Relaxed point defects in GaSe2 (P-1)

Each is one defect in a periodic cell, named by the atoms that it adds and removes. Nearby atoms may have rearranged, and its site needn't be the most stable one. Unless it was free, the lattice is the bulk crystal's, which may come from another functional.

One Ga vacancy (Ga19Se40, net moment 1 μB), relaxed in r2SCAN+rVV10:
59
Lattice="-1.3167 -8.8808 -7.7829 -10.7118 -5.751 -0.1097 -29.0748 -4.9513 -7.7272" pbc="T T T"
Se -33.546 -15.554 -14.814
Ga -33.324 -16.972 -12.975
Ga -29.486 -16.752 -12.996
Ga -26.538 -11.63 -12.907
Se -32.177 -13.32 -12.69
Se -24.382 -12.899 -12.674
Se -28.167 -13.316 -12.595
Se -25.669 -15.696 -10.682
Se -21.89 -15.532 -10.702
Se -26.553 -10.548 -10.658
Ga -32.047 -12.2 -10.562
Ga -28.527 -12.099 -10.577
Se -34.249 -10.891 -10.649
Se -22.694 -10.352 -10.555
Se -18.844 -10.136 -10.557
Ga -36.1 -12.484 -10.356
Ga -24.579 -11.962 -10.397
Ga -16.832 -11.524 -10.389
Se -30.342 -10.562 -10.438
Ga -20.699 -11.771 -10.335
Ga -13.003 -11.428 -10.329
Se -16.475 -13.013 -8.562
Se -24.37 -13.382 -8.537
Se -20.357 -13.184 -8.493
Se -21.143 -7.894 -8.505
Se -17.501 -7.791 -8.525
Se -12.885 -12.807 -8.408
Se -33.036 -8.49 -8.396
Se -29.104 -8.378 -8.396
Se -25.077 -8.162 -8.419
Se -23.739 -11.538 -7.157
Se -19.692 -11.359 -7.103
Se -16.053 -11.291 -7.061
Se -13.458 -11.015 -7.133
Se -8.485 -10.914 -7.073
Se -28.317 -6.495 -7.077
Se -24.413 -6.319 -7.052
Se -17.04 -5.992 -7.099
Se -20.662 -6.123 -7.05
Ga -24.313 -7.73 -5.198
Ga -20.526 -7.59 -5.209
Ga -16.709 -7.386 -5.229
Ga -12.825 -7.211 -5.202
Ga -9.018 -7.051 -5.138
Ga -5.088 -7.138 -5.067
Se -22.339 -9.223 -4.981
Se -18.527 -9.033 -4.978
Se -14.716 -8.808 -4.985
Se -10.855 -8.675 -4.978
Se -7.073 -8.547 -4.896
Se -19.269 -3.779 -4.852
Se -15.452 -3.595 -4.866
Se -16.754 -6.464 -2.937
Se -12.904 -6.323 -2.909
Se -9.078 -6.139 -2.846
Ga -14.757 -7.926 -2.656
Ga -10.916 -7.814 -2.655
Ga -7.867 -2.357 -2.561
Se -7.846 -3.805 -0.742
